Relaxed structures from a DFT study of an O vacancy in amorphous InGaZnO4 of low density (5.53 g/cm³)

They can include metastable forms and reference structures, such as a clean host or a free molecule. Learned potentials proposed many of the starting structures, and made any amorphous part.

A periodic cell (Ga24In24O95Zn24, charge +2), relaxed in HSE06:
167
Lattice="13.1141 0 0 0 13.1141 0 0 0 13.1141" pbc="T T T"
Zn 6.416 7.505 0.007
Ga 7.308 3.456 0.126
O 11.866 0.459 0.406
O 5.574 2.97 0.442
In 9.373 6.322 0.415
O 11.835 9.796 0.411
O 8.071 1.747 0.517
O 11.412 6.001 0.498
O 3.55 5.316 0.641
Zn 0.643 10.063 0.641
O 1.997 2.241 0.732
Zn 1.945 4.157 0.877
O 6.451 9.303 0.867
O 6.168 12.347 0.921
O 3.707 8.272 1.034
Ga 4.679 9.878 1.048
In 7.671 10.973 1.087
O 8.163 4.683 1.173
O 2.174 12.287 1.331
O 6.087 6.583 1.728
Ga 4.262 6.673 1.673
Ga 2.542 0.894 1.839
O 9.748 0.338 1.947
O 4.385 1.037 2.087
In 10.771 9.074 2.051
O 9.404 10.559 2.051
Ga 11.562 0.636 2.228
Zn 4.738 3.025 2.203
Zn 12.284 5.751 2.249
O 9.306 7.522 2.18
Ga 8.377 1.472 2.36
O 1.261 9.751 2.439
O 0.853 4.622 2.474
O 12.338 7.68 2.517
O 4.239 10.803 2.593
O 11.727 2.382 2.837
Ga 2.416 11.134 2.768
Ga 7.638 4.473 3.008
In 7.321 7.674 3.05
In 5.46 12.578 2.959
O 6.969 11.159 3.25
Zn 0.463 2.747 3.28
O 8.876 3.022 3.254
O 3.365 6.537 3.293
O 1.673 1.31 3.365
O 6.066 3.718 3.426
O 7.081 0.834 3.486
O 3.355 3.685 3.532
O 12.409 12.752 3.46
Ga 2.243 5.114 3.617
Ga 0.147 8.855 3.586
O 11.201 5.071 3.825
Zn 9.922 6.541 3.814
Ga 10.571 3.345 3.875
O 11.699 9.858 3.896
Zn 8.806 10.863 3.865
O 8.063 5.922 3.994
O 5.543 8.285 3.971
O 8.075 9.079 4.509
O 2.053 11.623 4.474
Ga 11.604 11.548 4.565
Ga 4.432 7.086 4.69
In 6.099 10.074 4.79
In 0.934 0.205 4.966
O 9.877 11.908 5.036
In 4.746 3.663 5.099
Ga 6.824 1.195 5.247
O 0.49 8.198 5.249
O 1.667 5.481 5.308
O 5.027 11.837 5.304
O 0.244 2.171 5.386
O 5.009 1.629 5.452
O 10.412 7.195 5.588
O 10.434 3.218 5.744
O 5.103 5.664 5.66
O 3.424 8.059 5.849
Ga 1.8 7.21 6.039
Zn 3.156 11.624 5.997
O 12.612 12.082 6.037
Zn 8.878 8.315 6.068
O 7.232 2.734 6.19
Zn 1.306 3.686 6.155
In 11.014 5.291 6.375
Zn 12.004 8.141 6.388
O 7.444 12.983 6.433
Zn 3.591 1.31 6.752
O 3.092 3.252 6.783
O 2.134 0.126 6.877
In 11.949 2.133 6.907
O 6.07 9.838 6.918
In 9.253 12.126 6.984
O 12.674 4.135 7.053
In 8.887 2.91 7.33
Zn 4.363 8.926 7.316
O 9.083 9.919 7.283
O 7.658 7.318 7.396
In 5.8 11.998 7.395
In 5.878 6.048 7.508
O 3.624 10.679 7.646
Ga 12.545 11.247 7.648
O 10.071 1.272 7.737
Zn 6.04 2.215 7.713
O 9.424 4.856 7.739
O 11.99 9.525 7.663
O 11.905 6.658 7.76
O 1.607 7.033 7.812
Zn 0.35 5.572 8.123
O 4.987 0.662 8.167
O 5.346 4.06 8.208
In 7.447 9.438 8.445
O 10.829 11.847 8.367
O 12.671 1.144 8.574
Ga 8.643 6.24 8.602
O 4.68 7.426 8.588
Zn 10.463 9.84 8.799
In 3.341 3.758 8.866
O 0.787 11.438 8.865
O 7.465 2.669 9.034
O 7.195 11.509 8.957
In 1.455 0.423 9.104
Ga 2.569 10.814 9.117
Zn 2.754 7.456 9.223
O 1.509 4.58 9.274
O 6.995 5.766 9.408
Zn 11.677 7.383 9.525
In 10.977 0.448 9.572
O 2.909 1.926 9.731
O 9.675 7.263 9.656
Ga 6.356 4.123 9.973
O 2.395 9.248 10.077
O 3.025 12.281 10.06
Zn 4.497 0.507 10.154
Zn 5.814 7.264 10.258
O 7.085 8.658 10.286
O 9.28 9.971 10.337
Ga 7.757 1.791 10.648
O 11.972 9.064 10.611
O 4.601 4.333 10.67
Zn 7.929 11.501 10.691
O 9.441 1.115 10.906
Ga 1.103 5.375 10.876
O 12.661 6.27 10.862
Zn 0.606 9.784 10.873
O 2.571 6.571 11.004
Ga 8.745 8.107 11.05
O 6.354 0.7 11.082
O 0.666 0.886 11.13
O 11.337 12.29 11.275
O 7.435 3.498 11.409
In 2.226 2.078 11.783
Ga 3.839 5.439 11.924
O 4.891 7.071 11.911
In 10.651 10.33 11.889
O 1.905 4.182 12.01
O 3.732 0.621 12.146
In 3.043 8.436 12.135
O 7.907 6.791 12.152
O 0.884 11.314 12.191
Ga 12.901 12.804 12.177
Zn 2.843 11.961 12.316
O 10.038 8.245 12.434
O 8.771 11.638 12.443
In 12.182 7.619 12.464
O 0.985 8.514 12.539
O 3.867 10.339 12.562
In 9.777 0.364 12.876
In 5.555 0.922 13.092

A periodic cell (Ga24In24O95Zn24, charge +2), relaxed in r2SCAN:
167
Lattice="13.1141 0 0 0 13.1141 0 0 0 13.1141" pbc="T T T"
In 5.579 0.912 0.059
Ga 7.127 3.461 0.198
O 5.363 3.024 0.398
O 11.986 0.442 0.519
O 11.369 5.571 0.526
In 9.396 6.162 0.481
Zn 0.579 10.164 0.541
O 11.771 10.405 0.457
O 7.771 1.706 0.615
O 3.466 5.395 0.62
O 2.156 2.306 0.7
Zn 1.919 4.195 0.853
O 6.409 9.281 0.923
O 5.937 12.192 0.898
O 3.652 8.326 1.004
Ga 4.647 9.954 1.035
In 7.596 11.009 1.048
O 8.082 4.633 1.214
O 2.14 12.275 1.235
O 6.05 6.567 1.698
Ga 4.229 6.732 1.65
In 10.701 9.101 1.725
Ga 2.521 0.875 1.776
O 9.754 0.379 1.915
O 12.448 7.608 1.962
O 9.286 10.515 2.01
O 4.359 1.017 2.121
Zn 4.628 3.033 2.199
O 9.339 7.477 2.162
Ga 11.595 0.486 2.348
Zn 12.208 5.63 2.301
O 1.238 9.749 2.3
Ga 8.343 1.463 2.382
O 0.84 4.624 2.485
O 4.149 10.794 2.62
Ga 2.33 11.152 2.735
O 11.713 2.246 2.983
In 7.312 7.716 2.975
In 5.395 12.54 3.038
Ga 7.592 4.452 3.062
O 1.478 1.227 3.194
Zn 0.45 2.806 3.326
O 8.849 3.008 3.305
O 3.362 6.533 3.284
Ga 0.101 8.721 3.289
O 6.937 11.136 3.257
O 6.014 3.673 3.419
O 7.076 0.78 3.515
O 12.389 12.481 3.544
O 3.294 3.63 3.56
Ga 2.244 5.11 3.633
O 11.613 9.623 3.613
Zn 9.86 6.552 3.833
Zn 8.789 10.821 3.836
Ga 10.555 3.28 3.938
O 11.156 5.046 3.876
O 5.54 8.291 3.932
O 8.008 5.94 3.991
O 8.082 9.05 4.54
O 1.968 11.623 4.467
Ga 11.624 11.19 4.637
Ga 4.452 7.082 4.675
In 6.123 10.045 4.835
In 0.872 0.256 4.918
O 0.426 7.979 4.928
O 9.913 11.764 5.025
In 4.721 3.642 5.124
Ga 6.843 1.16 5.276
O 0.383 2.345 5.327
O 5.011 11.818 5.304
O 1.784 5.516 5.355
O 5.023 1.593 5.476
O 10.424 7.236 5.545
O 5.122 5.664 5.651
O 10.484 3.153 5.807
O 3.456 8.133 5.795
Ga 1.807 7.314 5.921
Zn 3.133 11.631 5.953
Zn 8.889 8.326 6.116
O 7.277 2.699 6.219
Zn 1.333 3.781 6.22
Zn 12.008 8.332 6.201
O 12.215 10.279 6.229
O 12.366 12.994 6.25
In 11.05 5.355 6.38
O 7.46 12.915 6.43
Zn 3.597 1.294 6.767
In 12.032 1.993 6.822
O 3.135 3.253 6.773
O 2.132 0.127 6.858
O 6.151 9.824 6.978
In 9.365 12.21 6.958
O 12.686 4.241 7.091
Zn 4.407 8.927 7.312
In 8.946 2.904 7.37
O 7.731 7.321 7.441
O 9.248 9.872 7.408
Ga 12.566 11.612 7.449
In 5.796 11.973 7.422
In 5.955 6.053 7.484
O 3.658 10.695 7.609
Zn 6.088 2.204 7.739
O 9.469 4.877 7.749
O 11.902 6.957 7.696
O 1.528 7.331 7.708
O 10.002 1.162 7.784
Zn 0.368 5.79 7.982
O 5.014 0.673 8.208
O 5.405 4.054 8.192
O 10.919 11.817 8.411
O 4.659 7.39 8.549
In 7.543 9.511 8.576
O 12.671 1.354 8.716
Ga 8.676 6.236 8.669
O 0.759 11.468 8.722
In 3.38 3.807 8.829
Zn 10.533 9.929 8.893
Ga 2.532 10.83 9.036
In 1.428 0.468 9.12
O 7.504 2.678 9.09
O 1.605 4.818 9.121
O 7.139 11.534 9.056
Zn 2.73 7.472 9.15
O 7.012 5.761 9.439
In 10.991 0.51 9.616
Zn 11.669 7.362 9.589
O 2.904 1.975 9.693
O 9.731 7.109 9.834
Ga 6.353 4.124 9.979
O 2.361 9.271 10.021
O 2.999 12.287 10.008
Zn 4.489 0.508 10.127
O 11.93 9.293 10.109
Zn 5.766 7.257 10.22
O 7.107 8.553 10.305
O 9.266 9.868 10.451
Ga 7.826 1.848 10.729
O 4.582 4.354 10.652
Ga 1.134 5.409 10.786
Zn 0.547 9.765 10.759
Zn 7.586 11.947 10.841
O 12.676 6.284 10.897
O 9.523 1.239 11.015
O 2.574 6.64 10.978
O 6.514 0.589 11.12
Ga 8.808 8.121 11.113
O 0.743 0.877 11.196
O 11.351 12.379 11.321
O 7.363 3.513 11.481
In 2.31 2.117 11.761
In 10.742 10.337 11.809
Ga 3.827 5.471 11.914
O 4.908 7.067 11.904
O 1.889 4.22 11.952
O 0.926 11.295 12.044
O 3.827 0.621 12.054
In 2.986 8.483 12.106
Zn 2.863 11.97 12.192
Ga 12.963 12.797 12.248
O 8.019 6.934 12.3
O 0.841 8.558 12.438
O 8.676 11.731 12.422
O 3.877 10.357 12.499
O 10.406 8.203 12.572
In 12.342 7.255 12.771
In 9.924 0.272 12.889
Zn 6.391 7.539 13.111

A periodic cell (Ga24In24O95Zn24, charge +2), relaxed in HSE06:
167
Lattice="13.1141 0 0 0 13.1141 0 0 0 13.1141" pbc="T T T"
Ga 7.285 3.39 0.206
O 11.909 0.48 0.505
O 5.553 2.903 0.5
O 11.356 5.586 0.476
In 9.387 6.153 0.505
O 11.726 10.434 0.494
O 8.119 1.732 0.592
O 3.548 5.347 0.589
Zn 0.529 10.189 0.551
O 2.223 2.295 0.679
O 6.333 9.403 0.716
Zn 1.957 4.182 0.83
O 6.056 12.335 0.942
O 3.634 8.28 0.973
Ga 4.58 9.921 0.995
In 7.587 11.013 1.026
O 2.104 12.287 1.232
O 8.106 4.626 1.257
Ga 4.276 6.709 1.619
O 6.101 6.665 1.695
In 10.694 9.058 1.71
Ga 2.497 0.875 1.787
O 12.456 7.597 1.934
O 9.758 0.235 2.016
O 9.19 10.352 2
O 4.317 0.98 2.163
Zn 12.232 5.606 2.235
O 9.359 7.422 2.2
Zn 4.7 2.944 2.263
O 1.233 9.754 2.296
Ga 11.588 0.45 2.356
Ga 8.416 1.405 2.425
O 0.877 4.615 2.456
O 4.142 10.812 2.556
Ga 2.323 11.162 2.718
O 11.693 2.206 3.002
In 5.412 12.53 3.015
Ga 7.629 4.397 3.103
In 7.367 7.639 3.082
O 1.431 1.233 3.178
Zn 0.417 2.815 3.315
O 8.872 2.963 3.349
O 3.421 6.495 3.253
Ga 0.1 8.706 3.262
O 6.923 11.121 3.265
O 7.064 0.803 3.51
O 6.024 3.694 3.473
O 12.403 12.45 3.543
O 3.314 3.613 3.576
Ga 2.275 5.097 3.606
O 11.606 9.592 3.589
O 11.194 5.016 3.797
Zn 8.787 10.783 3.814
Zn 9.912 6.493 3.861
Ga 10.578 3.281 3.959
O 8.053 5.876 4.042
O 5.582 8.28 3.96
O 1.993 11.663 4.442
O 8.087 9.031 4.582
Ga 11.621 11.155 4.601
Ga 4.464 7.078 4.662
In 6.137 10.043 4.846
In 0.863 0.263 4.907
O 0.436 7.986 4.908
O 9.915 11.728 5.004
In 4.705 3.667 5.146
Ga 6.863 1.177 5.276
O 0.374 2.356 5.324
O 1.799 5.522 5.316
O 5.024 11.812 5.317
O 5.063 1.646 5.553
O 10.435 7.192 5.584
O 5.117 5.674 5.669
O 10.51 3.209 5.835
O 3.458 8.133 5.756
Ga 1.818 7.313 5.891
Zn 3.134 11.641 5.947
O 7.331 2.692 6.227
Zn 1.335 3.796 6.194
Zn 8.9 8.304 6.156
Zn 12.031 8.321 6.189
O 12.212 10.283 6.202
O 12.364 13.027 6.244
O 7.475 12.915 6.423
In 11.053 5.36 6.485
O 2.123 0.138 6.837
Zn 3.582 1.308 6.777
In 12.043 2.01 6.822
O 3.127 3.267 6.785
In 9.384 12.231 6.912
O 6.136 9.833 6.983
O 12.713 4.256 7.113
Zn 4.387 8.928 7.292
In 8.96 2.916 7.394
O 7.719 7.274 7.442
O 9.229 9.869 7.436
Ga 12.539 11.623 7.414
In 5.811 11.986 7.41
In 5.939 6.051 7.5
O 3.611 10.673 7.597
Zn 6.08 2.221 7.709
O 11.932 6.968 7.714
O 1.557 7.336 7.675
O 10.003 1.174 7.764
O 9.486 4.865 7.834
Zn 0.401 5.806 7.992
O 5.014 0.668 8.204
O 5.384 4.063 8.204
O 10.896 11.839 8.374
O 4.648 7.397 8.543
In 7.521 9.537 8.573
O 12.649 1.366 8.714
Ga 8.654 6.236 8.705
O 0.724 11.48 8.685
In 3.372 3.797 8.837
Zn 10.494 9.982 8.942
Ga 2.479 10.815 9.008
In 1.382 0.46 9.11
O 7.476 2.687 9.089
O 1.662 4.881 9.141
O 7.081 11.526 9.08
Zn 2.717 7.467 9.158
O 6.993 5.751 9.453
In 10.972 0.52 9.601
Zn 11.663 7.393 9.594
O 2.851 1.976 9.677
O 9.727 7.13 9.832
Ga 6.348 4.116 9.991
O 2.303 9.268 10.013
O 2.931 12.277 9.98
Zn 4.41 0.497 10.076
O 11.889 9.314 10.127
Zn 5.772 7.284 10.201
O 7.143 8.537 10.271
O 9.242 9.905 10.505
Ga 7.831 1.853 10.71
O 4.58 4.325 10.675
Ga 1.137 5.409 10.809
Zn 0.497 9.791 10.774
O 12.695 6.311 10.883
Zn 7.587 11.949 10.857
O 9.525 1.256 10.98
O 2.583 6.638 11.018
O 6.541 0.597 11.146
Ga 8.831 8.137 11.121
O 0.707 0.877 11.188
O 11.321 12.394 11.286
O 7.382 3.507 11.485
In 2.25 2.116 11.743
Ga 3.896 5.516 11.899
O 4.941 7.087 11.89
In 10.683 10.414 11.867
O 3.791 0.619 11.999
O 1.791 4.183 11.964
In 2.917 8.488 12.105
O 0.853 11.325 12.052
Zn 2.779 11.979 12.168
Ga 12.887 12.826 12.235
O 8.053 6.956 12.314
O 0.801 8.578 12.444
O 8.701 11.773 12.445
O 3.766 10.358 12.498
O 10.409 8.237 12.591
In 12.312 7.269 12.738
In 9.834 0.391 12.935
In 5.517 0.895 13.099
Zn 6.427 7.604 13.094

A periodic cell (Ga24In24O95Zn24, charge +2), relaxed in r2SCAN:
167
Lattice="13.1141 0 0 0 13.1141 0 0 0 13.1141" pbc="T T T"
In 5.579 0.963 0.035
Zn 6.383 7.533 0.027
Ga 7.119 3.538 0.14
O 11.967 0.52 0.426
O 5.348 3.115 0.35
In 9.388 6.295 0.459
O 11.799 10.246 0.501
O 7.727 1.775 0.575
O 11.39 5.77 0.562
Zn 0.617 10.181 0.614
O 1.987 2.289 0.74
O 3.453 5.415 0.657
Zn 1.906 4.199 0.889
O 5.996 12.245 0.906
O 3.697 8.35 1.048
O 6.475 9.281 1.001
Ga 4.699 9.964 1.066
In 7.642 11.045 1.106
O 8.087 4.714 1.154
O 2.169 12.301 1.316
O 6.039 6.569 1.726
Ga 4.217 6.74 1.695
O 9.74 0.5 1.833
Ga 2.542 0.916 1.814
In 10.74 9.19 1.959
O 4.39 1.092 2.08
O 9.36 10.662 2.11
Ga 11.568 0.687 2.225
Zn 4.643 3.118 2.156
O 9.323 7.582 2.173
O 12.381 7.734 2.223
Ga 8.314 1.554 2.332
Zn 12.242 5.746 2.331
O 1.266 9.772 2.381
O 0.821 4.653 2.507
O 4.218 10.815 2.65
Ga 2.398 11.156 2.772
O 11.728 2.431 2.858
Ga 7.578 4.54 2.994
In 7.283 7.789 2.964
In 5.413 12.617 3.011
O 8.845 3.094 3.237
O 1.662 1.313 3.344
Zn 0.473 2.776 3.306
O 3.317 6.586 3.316
O 6.937 11.2 3.28
O 6.033 3.715 3.384
O 7.1 0.833 3.496
O 3.321 3.704 3.535
Ga 0.132 8.842 3.469
O 12.365 12.762 3.459
Ga 2.222 5.143 3.645
Zn 9.848 6.597 3.822
Ga 10.541 3.374 3.876
O 11.159 5.124 3.889
O 5.498 8.314 3.943
O 11.695 9.841 3.854
Zn 8.756 10.907 3.928
O 7.996 6.005 3.959
O 8.043 9.107 4.525
O 2.009 11.607 4.49
Ga 11.585 11.534 4.57
Ga 4.425 7.105 4.702
In 6.052 10.089 4.804
In 0.918 0.226 4.954
In 4.748 3.66 5.095
O 0.446 8.096 5.106
O 9.869 11.89 5.095
Ga 6.819 1.205 5.252
O 4.99 11.859 5.321
O 4.983 1.598 5.386
O 0.259 2.213 5.371
O 1.69 5.491 5.357
O 10.398 7.235 5.569
O 10.406 3.216 5.743
O 5.1 5.677 5.657
O 3.421 8.105 5.857
Ga 1.789 7.255 6.019
Zn 3.127 11.631 6.007
O 12.576 12.171 6.032
Zn 8.883 8.357 6.071
O 7.183 2.765 6.194
Zn 1.31 3.702 6.18
Zn 12 8.168 6.326
In 11.002 5.322 6.361
O 7.436 13 6.434
Zn 3.606 1.305 6.726
O 3.108 3.254 6.769
O 2.131 0.146 6.878
In 11.937 2.14 6.882
O 12.665 4.165 7.05
O 6.084 9.858 6.952
In 9.235 12.12 7.066
In 8.868 2.921 7.333
Zn 4.368 8.944 7.34
O 9.152 9.892 7.335
O 7.685 7.345 7.413
In 5.8 12.01 7.412
In 5.906 6.072 7.502
O 12.031 9.596 7.51
Ga 12.566 11.31 7.634
O 10.053 1.268 7.747
Zn 6.043 2.221 7.747
O 9.41 4.879 7.732
O 3.636 10.706 7.657
O 11.875 6.712 7.771
O 1.558 7.143 7.802
Zn 0.34 5.638 8.079
O 4.984 0.683 8.176
O 5.371 4.078 8.202
O 10.859 11.85 8.427
In 7.489 9.441 8.469
O 12.687 1.183 8.558
Ga 8.66 6.262 8.634
O 4.673 7.436 8.594
In 3.352 3.8 8.848
Zn 10.585 9.825 8.826
O 0.805 11.48 8.866
O 7.331 11.569 8.918
In 1.48 0.465 9.097
O 7.475 2.685 9.055
Ga 2.58 10.844 9.134
O 1.509 4.646 9.229
Zn 2.745 7.484 9.21
O 7.001 5.802 9.436
In 10.993 0.498 9.579
Zn 11.692 7.396 9.573
O 2.939 1.965 9.729
O 9.701 7.235 9.732
Ga 6.344 4.153 9.976
O 2.397 9.271 10.092
O 3.066 12.311 10.069
Zn 4.526 0.551 10.181
Zn 5.803 7.295 10.267
O 7.091 8.674 10.312
O 11.948 9.226 10.376
O 9.296 9.949 10.396
Ga 7.755 1.824 10.692
O 4.579 4.392 10.652
Zn 7.961 11.536 10.694
Ga 1.115 5.406 10.848
Zn 0.584 9.795 10.823
O 9.456 1.181 10.943
O 12.666 6.3 10.916
O 2.561 6.625 11.004
O 6.355 0.716 11.096
O 0.692 0.926 11.12
Ga 8.799 8.159 11.091
O 11.347 12.368 11.313
O 7.394 3.543 11.433
In 2.264 2.12 11.789
Ga 3.816 5.461 11.945
O 4.893 7.088 11.926
In 10.756 10.326 11.852
O 1.915 4.227 12.002
O 0.939 11.336 12.12
O 3.75 0.654 12.164
O 7.957 6.934 12.233
In 3.02 8.48 12.152
Ga 12.964 12.834 12.193
Zn 2.891 11.989 12.268
O 8.741 11.664 12.445
O 10.27 8.206 12.498
O 0.898 8.57 12.531
O 3.906 10.37 12.548
In 12.283 7.414 12.693
In 9.903 0.296 12.822

A periodic cell (Ga24In24O95Zn24, charge +2), relaxed in HSE06:
167
Lattice="13.1141 0 0 0 13.1141 0 0 0 13.1141" pbc="T T T"
Zn 6.41 7.59 0.007
Ga 7.277 3.468 0.154
O 11.871 0.58 0.389
O 8.045 1.772 0.539
O 5.538 3.003 0.465
O 11.389 5.751 0.522
In 9.397 6.274 0.495
O 11.761 10.356 0.526
O 3.533 5.361 0.635
Zn 0.57 10.22 0.615
O 2.002 2.28 0.73
O 6.388 9.38 0.822
Zn 1.945 4.188 0.874
O 6.103 12.386 0.937
O 3.66 8.3 1.02
Ga 4.623 9.922 1.039
In 7.615 11.038 1.063
O 8.125 4.698 1.204
O 2.119 12.317 1.318
O 6.085 6.649 1.721
Ga 4.26 6.715 1.665
Ga 2.513 0.917 1.831
O 9.746 0.348 1.938
In 10.734 9.15 1.879
O 4.352 1.057 2.11
O 9.269 10.503 2.06
Ga 11.56 0.655 2.215
Zn 4.72 3.032 2.236
O 9.337 7.531 2.208
O 12.391 7.724 2.155
Zn 12.264 5.721 2.28
Ga 8.38 1.481 2.371
O 1.262 9.775 2.369
O 0.861 4.649 2.487
O 4.2 10.838 2.59
Ga 2.381 11.168 2.758
O 11.712 2.393 2.876
Ga 7.628 4.476 3.042
In 5.432 12.604 2.984
In 7.329 7.7 3.065
Zn 0.448 2.78 3.289
O 8.873 3.036 3.275
O 3.376 6.548 3.29
O 6.925 11.179 3.274
O 1.646 1.335 3.356
Ga 0.118 8.826 3.424
O 12.405 12.738 3.42
O 7.083 0.847 3.502
O 6.05 3.738 3.452
O 3.35 3.689 3.562
Ga 2.257 5.128 3.627
O 11.192 5.11 3.818
O 11.684 9.818 3.787
Ga 10.566 3.38 3.897
Zn 9.896 6.563 3.852
Zn 8.766 10.845 3.869
O 8.044 5.939 4.011
O 5.535 8.308 3.96
Ga 11.614 11.506 4.508
O 2.027 11.642 4.47
O 8.049 9.08 4.559
Ga 4.439 7.102 4.69
In 6.072 10.089 4.809
In 0.909 0.234 4.951
O 9.889 11.846 5.021
In 4.742 3.681 5.13
O 0.435 8.087 5.069
Ga 6.843 1.192 5.27
O 1.711 5.496 5.328
O 5.009 11.855 5.332
O 0.242 2.214 5.389
O 5.028 1.643 5.47
O 10.403 7.205 5.61
O 5.107 5.693 5.68
O 10.427 3.297 5.769
O 3.416 8.107 5.813
Ga 1.79 7.26 5.977
Zn 3.132 11.646 5.996
O 12.583 12.132 5.984
Zn 8.887 8.343 6.114
O 7.25 2.732 6.212
Zn 1.315 3.709 6.161
Zn 12.026 8.161 6.335
In 10.996 5.335 6.449
O 7.463 12.963 6.447
Zn 3.596 1.313 6.749
O 3.104 3.264 6.783
O 2.123 0.153 6.864
In 11.951 2.188 6.912
O 6.067 9.847 6.94
In 9.272 12.075 6.965
O 12.688 4.192 7.068
Zn 4.345 8.944 7.308
In 8.884 2.955 7.369
O 7.677 7.333 7.447
O 9.102 9.912 7.365
In 5.798 12.006 7.417
In 5.894 6.079 7.525
O 11.965 9.617 7.483
O 3.605 10.692 7.645
Ga 12.547 11.31 7.6
O 10.094 1.345 7.749
Zn 6.043 2.234 7.726
O 9.42 4.891 7.813
O 11.9 6.729 7.796
O 1.572 7.177 7.761
Zn 0.376 5.667 8.076
O 4.991 0.68 8.172
O 5.356 4.092 8.208
O 10.83 11.886 8.368
In 7.437 9.447 8.48
O 12.679 1.182 8.561
O 4.66 7.448 8.588
Ga 8.64 6.273 8.689
Zn 10.56 9.869 8.847
O 0.78 11.48 8.83
In 3.355 3.785 8.856
O 7.158 11.503 9.008
In 1.45 0.458 9.098
O 7.45 2.709 9.06
Ga 2.549 10.841 9.111
O 1.565 4.708 9.229
Zn 2.726 7.495 9.207
O 6.98 5.798 9.455
In 10.967 0.509 9.56
Zn 11.688 7.414 9.593
O 2.901 1.967 9.723
O 9.706 7.237 9.766
Ga 6.343 4.149 9.992
O 3.021 12.313 10.043
O 2.354 9.279 10.082
Zn 4.492 0.545 10.155
Zn 5.794 7.317 10.259
O 7.122 8.645 10.311
O 11.914 9.263 10.365
O 9.286 9.964 10.444
Ga 7.747 1.833 10.676
O 4.584 4.366 10.674
Zn 7.916 11.505 10.725
Zn 0.548 9.834 10.823
O 9.434 1.185 10.909
Ga 1.125 5.406 10.858
O 12.688 6.313 10.913
O 2.565 6.635 11.026
O 6.32 0.771 11.097
O 0.662 0.939 11.117
Ga 8.826 8.177 11.117
O 11.317 12.386 11.263
O 7.419 3.546 11.44
In 2.218 2.117 11.78
Ga 3.856 5.494 11.928
O 4.906 7.101 11.921
In 10.752 10.384 11.868
O 1.882 4.213 12.001
O 3.71 0.654 12.14
In 2.956 8.484 12.148
O 0.871 11.379 12.114
Ga 12.883 12.872 12.174
O 8.011 6.964 12.274
Zn 2.813 12.004 12.26
O 0.85 8.598 12.526
O 8.726 11.715 12.451
O 10.314 8.25 12.556
O 3.795 10.369 12.557
In 12.28 7.397 12.685
In 9.787 0.397 12.862
In 5.521 0.96 13.102
